Relaxed structures: Fm-3m Pt(110) on Im-3m W(111)

8 cells of Pt(110) on 5 of W(111), with [001] along [1-21]; the film is strained by +0.3% and −1.7% in the plane and +1.4% along its normal. The learned potential PET-MAD placed the film on the substrate, for up to three pairs of terminations. DFT then relaxed up to 6 Å on each side of the interface, with the rest of the substrate held and the rest of the film rigid, and the same atoms of each slab alone.

The interface (Pt72W65), relaxed in r2SCAN+rVV10:
137
Lattice="0 7.7376 0 -11.1682 -3.8688 0 0 0 38.4" pbc="T T F"
W -8.93 -0.004 7.592
W -4.463 -0.004 7.592
W -11.163 3.865 7.592
W -6.696 3.865 7.592
W -2.229 3.865 7.592
W -8.928 -2.583 8.322
W -11.162 1.286 8.322
W -6.694 1.286 8.322
W -2.227 1.286 8.322
W -4.461 5.154 8.322
W -11.164 -1.295 9.11
W -6.697 -1.295 9.11
W -8.93 2.573 9.11
W -4.463 2.573 9.11
W -2.229 6.442 9.11
W -8.931 -0.002 10.08
W -4.463 -0.002 10.08
W -11.164 3.867 10.08
W -6.697 3.867 10.08
W -2.23 3.867 10.08
W -8.932 -2.581 10.996
W -11.165 1.288 10.996
W -6.698 1.288 10.996
W -2.231 1.288 10.996
W -4.464 5.157 10.996
W -11.166 -1.29 11.906
W -6.699 -1.29 11.906
W -8.933 2.579 11.906
W -4.465 2.579 11.906
W -2.232 6.447 11.906
W -8.935 0 12.829
W -4.467 0 12.829
W 0 0 12.829
W -6.701 3.869 12.829
W -2.234 3.869 12.829
W -8.933 -2.574 13.734
W -11.166 1.296 13.734
W -6.701 1.292 13.734
W -2.23 1.292 13.734
W -4.465 5.15 13.773
W -11.164 -1.284 14.634
W -6.707 -1.293 14.643
W -8.936 2.588 14.635
W -4.466 2.572 14.637
W -2.223 6.442 14.645
W -11.166 -3.849 15.587
W -8.934 0.023 15.586
W -4.467 -0.012 15.557
W -6.703 3.866 15.595
W -2.227 3.866 15.596
W -8.941 -2.569 16.423
W -11.159 1.298 16.427
W -6.722 1.29 16.415
W -2.209 1.287 16.419
W -4.466 5.115 16.503
W -11.127 -1.239 17.349
W -6.755 -1.286 17.362
W -8.971 2.632 17.354
W -4.466 2.551 17.378
W -2.18 6.451 17.369
W -4.466 -0.214 18.201
W -8.919 0.077 18.448
W -0.008 0.068 18.448
W -6.672 3.814 18.388
W -2.263 3.814 18.382
Pt -6.388 1.301 19.01
Pt -2.545 1.305 19.01
Pt -8.787 -2.477 19.062
Pt -0.143 5.253 19.066
Pt -5.821 -1.874 19.778
Pt -3.148 5.837 19.781
Pt -8.74 2.281 19.873
Pt -0.187 2.279 19.868
Pt -4.464 3.22 19.987
Pt -4.469 0.272 20.899
Pt -1.629 0.019 21.058
Pt -7.297 0.051 21.085
Pt -9.951 0.2 21.149
Pt -7.152 4.005 21.098
Pt -1.768 4.006 21.097
Pt -10.14 4.076 21.149
Pt -5.813 2.112 22.394
Pt -3.108 2.108 22.392
Pt -8.632 -1.813 22.499
Pt -5.82 -1.792 22.482
Pt -3.112 5.941 22.478
Pt -0.289 5.923 22.5
Pt -8.621 2.122 22.563
Pt -0.314 2.122 22.558
Pt -4.462 0.183 23.834
Pt -4.463 4.001 23.809
Pt -10.037 0.151 23.907
Pt -7.246 0.161 23.892
Pt -1.68 0.152 23.881
Pt -10.057 4.025 23.908
Pt -7.226 4.026 23.894
Pt -1.701 4.025 23.898
Pt -8.65 -1.783 25.305
Pt -5.858 -1.783 25.305
Pt -8.65 2.086 25.305
Pt -5.858 2.086 25.305
Pt -3.066 2.086 25.305
Pt -0.274 2.086 25.305
Pt -3.066 5.955 25.305
Pt -0.274 5.955 25.305
Pt -10.045 0.152 26.686
Pt -7.253 0.152 26.686
Pt -4.461 0.152 26.686
Pt -1.669 0.152 26.686
Pt -10.045 4.021 26.686
Pt -7.253 4.021 26.686
Pt -4.461 4.021 26.686
Pt -1.669 4.021 26.686
Pt -8.647 -1.781 28.096
Pt -5.855 -1.781 28.096
Pt -8.647 2.088 28.096
Pt -5.855 2.088 28.096
Pt -3.063 2.088 28.096
Pt -0.271 2.088 28.096
Pt -3.063 5.957 28.096
Pt -0.271 5.957 28.096
Pt -10.041 0.153 29.59
Pt -7.248 0.153 29.59
Pt -4.457 0.153 29.59
Pt -1.664 0.153 29.59
Pt -10.041 4.021 29.59
Pt -7.248 4.021 29.59
Pt -4.457 4.021 29.59
Pt -1.664 4.021 29.59
Pt -8.641 -1.781 30.807
Pt -5.849 -1.782 30.807
Pt -8.641 2.087 30.807
Pt -5.849 2.087 30.807
Pt -3.057 2.087 30.807
Pt -0.265 2.087 30.807
Pt -3.057 5.956 30.807
Pt -0.265 5.956 30.807

The strained slab of Fm-3m Pt(110) alone (Pt72), relaxed in r2SCAN+rVV10:
72
Lattice="0 7.7376 0 -11.1682 -3.8688 0 0 0 25.6" pbc="T T F"
Pt -8.64 -1.789 7.33
Pt -5.848 -1.789 7.33
Pt -8.64 2.08 7.33
Pt -5.848 2.08 7.33
Pt -3.056 2.08 7.33
Pt -0.264 2.08 7.33
Pt -3.056 5.949 7.33
Pt -0.264 5.949 7.33
Pt -10.037 0.146 8.54
Pt -7.245 0.146 8.54
Pt -4.453 0.146 8.54
Pt -1.661 0.146 8.54
Pt -10.037 4.015 8.54
Pt -7.245 4.015 8.54
Pt -4.453 4.015 8.54
Pt -1.661 4.015 8.54
Pt -8.644 -1.789 10.03
Pt -5.852 -1.789 10.03
Pt -8.644 2.08 10.03
Pt -5.852 2.08 10.03
Pt -3.06 2.08 10.03
Pt -0.268 2.08 10.03
Pt -3.06 5.949 10.03
Pt -0.268 5.949 10.03
Pt -10.04 0.146 11.402
Pt -7.248 0.146 11.402
Pt -4.456 0.146 11.402
Pt -1.664 0.146 11.402
Pt -10.04 4.014 11.402
Pt -7.248 4.014 11.402
Pt -4.456 4.014 11.402
Pt -1.664 4.014 11.402
Pt -8.645 -1.789 12.808
Pt -5.853 -1.789 12.808
Pt -8.645 2.08 12.808
Pt -5.853 2.08 12.808
Pt -3.061 2.08 12.808
Pt -0.268 2.08 12.808
Pt -3.061 5.949 12.808
Pt -0.268 5.949 12.808
Pt -10.039 0.146 14.189
Pt -7.247 0.146 14.189
Pt -4.455 0.146 14.189
Pt -1.663 0.146 14.189
Pt -10.039 4.015 14.189
Pt -7.247 4.015 14.189
Pt -4.455 4.015 14.189
Pt -1.663 4.015 14.189
Pt -8.642 -1.787 15.599
Pt -5.85 -1.787 15.599
Pt -8.642 2.082 15.599
Pt -5.85 2.082 15.599
Pt -3.058 2.082 15.599
Pt -0.266 2.082 15.599
Pt -3.058 5.95 15.599
Pt -0.266 5.95 15.599
Pt -10.035 0.146 17.094
Pt -7.243 0.146 17.094
Pt -4.451 0.146 17.094
Pt -1.659 0.147 17.094
Pt -10.035 4.015 17.094
Pt -7.243 4.015 17.094
Pt -4.451 4.015 17.094
Pt -1.659 4.015 17.094
Pt -8.636 -1.788 18.31
Pt -5.844 -1.788 18.31
Pt -8.636 2.081 18.31
Pt -5.844 2.081 18.31
Pt -3.052 2.081 18.31
Pt -0.26 2.081 18.31
Pt -3.052 5.95 18.31
Pt -0.26 5.95 18.31
